Relaxed point defects in GeCaN2 (I-42d)

Each is one defect in a periodic cell, named by the atoms that it adds and removes. Nearby atoms may have rearranged, and its site needn't be the most stable one. Unless it was free, the lattice is the bulk crystal's, which may come from another functional.

Na in place of one Ca atom (Ca15Ge16N32Na, charge +1), loosely relaxed in r2SCAN:
64
Lattice="5.4193 5.4193 -7.1554 5.4193 5.4193 7.1554 5.4193 -5.4193 -7.1554" pbc="T T T"
N 9.44 1.828 -11.633
Na 10.881 0.103 -10.869
N 9.32 -0.872 -9.534
Ca 10.888 2.512 -9.235
Ge 7.838 0.053 -8.976
N 9.693 0.466 -8.589
N 12.05 4.506 -8.193
N 6.769 -0.947 -7.909
N 6.826 4.517 -7.82
Ca 13.473 2.807 -7.384
Ca 8.264 2.76 -7.201
Ge 5.387 0.033 -7.095
N 11.662 1.498 -6.527
N 6.365 1.468 -6.372
N 6.316 -3.94 -6.346
N 9.884 4.221 -6.118
Ge 10.805 2.75 -5.434
Ge 5.445 2.763 -5.364
Ge 5.415 -2.671 -5.314
Ca 7.936 5.447 -5.288
Ca 7.939 0.033 -5.206
Ca 13.647 5.394 -5.21
N 9.399 7.256 -4.652
N 9.462 1.778 -4.613
N 12.24 3.599 -4.459
N 6.728 3.637 -4.357
N 6.692 -1.791 -4.271
N 4.149 1.804 -4.325
Ca 10.732 5.447 -3.862
Ca 10.74 -0.077 -3.703
Ge 8.179 2.708 -3.612
Ge 8.158 8.101 -3.555
Ca 5.32 -0.07 -3.251
N 7.248 1.271 -2.847
N 9.136 4.03 -2.693
N 7.29 6.67 -2.738
N 12.446 6.822 -2.733
N 9.089 -1.436 -2.568
N 3.566 -1.521 -2.412
Ca 5.524 2.845 -2.124
Ge 8.104 -0.012 -1.803
Ge 8.155 5.343 -1.781
Ge 2.687 -0.032 -1.69
Ca 10.836 2.693 -1.644
Ca 10.845 8.133 -1.506
N 4.119 1.005 -1.029
N 9.42 0.926 -0.862
N 9.405 6.334 -0.782
N 6.893 4.4 -0.743
Ge 10.792 0.04 0.049
Ge 5.397 0.052 -0.015
Ge 5.454 5.343 -0.045
Ca 2.852 2.743 0.082
Ca 8.14 2.642 0.223
N 9.861 9.451 0.859
N 6.36 1.291 1.008
N 9.915 4.119 0.984
N 4.484 4.22 1.064
Ca 8.104 5.47 1.49
Ge 5.44 2.748 1.782
N 6.841 3.703 2.602
Ge 7.99 7.845 3.452
Ge 8.093 2.738 3.586
N 7.103 6.64 4.463

Na in place of one Ca atom (Ca39Ge40N80Na, charge -1), relaxed in r2SCAN:
160
Lattice="10.8387 5.4193 -7.1554 -5.4193 10.8387 -7.1554 10.8387 5.4193 7.1554" pbc="T T T"
N 6.758 14.451 -11.599
Ge 2.697 13.539 -10.726
Ge 8.14 13.535 -10.739
Na 5.419 16.25 -10.731
N 3.614 14.919 -9.864
N 9.073 14.903 -9.853
N 1.77 12.181 -9.827
N 7.216 12.174 -9.834
Ca 5.446 13.647 -9.118
Ca 10.823 18.931 -8.963
Ge 2.721 10.838 -8.931
Ge 8.149 10.818 -8.936
Ca 10.838 13.547 -8.939
Ge 8.122 16.243 -8.943
N -1.322 11.787 -8.1
N 4.118 11.793 -8.097
N 9.501 11.769 -8.051
N 1.363 9.908 -8.018
N 6.793 9.882 -8.044
N 6.8 15.311 -7.995
N 12.196 15.309 -8.045
N 9.465 17.18 -8.019
Ge 5.444 10.842 -7.163
Ge 10.853 10.832 -7.152
Ca 2.747 13.55 -7.193
Ca 8.112 13.519 -7.154
Ge 10.832 16.238 -7.153
Ca 13.52 18.982 -7.15
Ca 8.127 8.089 -7.118
Ge -0.007 10.859 -7.144
Ge 5.419 16.254 -7.147
N 11.779 6.807 -6.322
N 4.494 9.468 -6.294
N 9.911 9.466 -6.285
N 0.953 12.211 -6.265
N 11.787 12.193 -6.261
N 9.902 14.872 -6.263
N 11.768 17.594 -6.258
N 15.316 20.293 -6.316
N 6.377 6.712 -6.204
N -0.951 9.545 -6.189
N 6.373 12.152 -6.202
N 4.49 14.9 -6.241
Ge 0.004 8.131 -5.38
Ge 5.424 8.114 -5.378
Ge 10.848 8.121 -5.365
Ca 2.72 10.836 -5.387
Ca 13.542 10.831 -5.354
Ge 5.43 13.54 -5.363
Ge 10.844 13.532 -5.352
Ca 8.129 16.253 -5.42
Ca 13.544 16.262 -5.364
Ge 10.818 18.945 -5.372
Ge 16.248 18.976 -5.365
Ca 8.162 10.822 -5.337
Ca 8.234 5.392 -5.193
Ca -2.822 10.868 -5.199
N 6.758 3.622 -4.48
N -1.345 7.186 -4.487
N 4.065 7.19 -4.478
N 1.376 9.057 -4.5
N 6.768 9.066 -4.485
N -1.345 12.637 -4.488
N 4.061 12.605 -4.484
N 14.907 12.605 -4.463
N 6.79 14.486 -4.481
N 12.195 14.485 -4.462
N 9.477 18.009 -4.462
N 14.904 18.029 -4.456
N 9.506 7.223 -4.438
N 12.186 9.068 -4.448
N 9.508 12.595 -4.428
Ca -0.007 10.824 -3.677
Ca -0.005 5.403 -3.592
Ca 5.428 5.422 -3.613
Ge 2.714 8.127 -3.581
Ge 8.121 8.139 -3.582
Ge 13.558 8.135 -3.57
Ca 5.423 10.847 -3.598
Ca 16.27 10.829 -3.556
Ge 2.71 13.543 -3.585
Ge 8.131 13.547 -3.568
Ge 13.553 13.549 -3.572
Ca 5.419 16.253 -3.579
Ca 10.828 16.257 -3.561
Ca 10.849 10.825 -3.47
Ca 16.253 16.257 -3.537
N -1.755 4.05 -2.68
N 3.652 4.072 -2.707
N 12.645 6.75 -2.711
N 1.769 6.769 -2.696
N 7.193 6.772 -2.695
N 3.65 9.483 -2.687
N 9.037 9.492 -2.664
N 14.488 9.488 -2.667
N 1.758 12.171 -2.719
N 7.173 12.2 -2.686
N 12.621 12.207 -2.66
N 18.028 12.194 -2.67
N 3.649 14.886 -2.675
N 9.069 14.895 -2.666
N 14.488 14.895 -2.666
Ca 10.806 8.01 -1.966
Ca 5.431 2.727 -1.813
Ge 2.717 5.421 -1.798
Ge 8.137 5.426 -1.787
Ca 5.427 8.13 -1.795
Ge 2.696 10.834 -1.798
Ge 13.542 10.836 -1.773
Ge 18.963 10.825 -1.789
Ge 8.105 10.856 -1.777
Ca 16.256 13.542 -1.773
Ca 10.842 13.552 -1.782
Ge 8.132 16.262 -1.788
Ca 0.007 2.702 -1.731
Ca 5.412 13.548 -1.736
N 12.121 9.881 -0.975
N 1.38 4.481 -0.884
N 6.78 4.489 -0.884
N 4.071 6.366 -0.911
N 6.754 9.907 -0.89
N 17.575 9.881 -0.949
N 4.035 11.775 -0.884
N 9.465 11.792 -0.888
N 14.895 11.763 -0.855
N 20.319 11.764 -0.907
N 6.779 15.323 -0.898
N 9.452 6.356 -0.83
Ca 2.739 2.695 -0.002
Ge 5.423 5.434 -0.005
Ca 2.716 8.127 0.004
Ca 13.503 8.132 -0.05
Ca 8.144 8.156 -0.002
Ge 5.401 10.844 0.006
Ge 10.815 10.826 -0.011
Ge 16.266 10.81 0.014
Ca 13.546 13.544 0.001
Ca 8.133 13.586 0.052
N 4.485 4.085 0.897
N 6.357 6.799 0.881
N 11.77 6.775 0.904
N 4.474 9.489 0.912
N 9.887 9.515 0.95
N 15.3 9.458 0.886
N 6.346 12.203 0.882
N 11.771 12.193 0.861
Ca 8.132 5.428 1.744
Ge 5.436 2.731 1.779
Ge 5.42 8.135 1.8
Ge 10.832 8.129 1.791
Ca 8.105 10.849 1.812
Ca 13.551 10.839 1.793
N 6.784 3.662 2.683
N 9.476 7.185 2.68
N 6.767 9.069 2.71
N 12.2 9.065 2.67
Ge 8.132 8.123 3.588
Ge 13.545 8.123 3.573
N 12.606 6.78 4.481
Ge 10.838 5.418 7.15
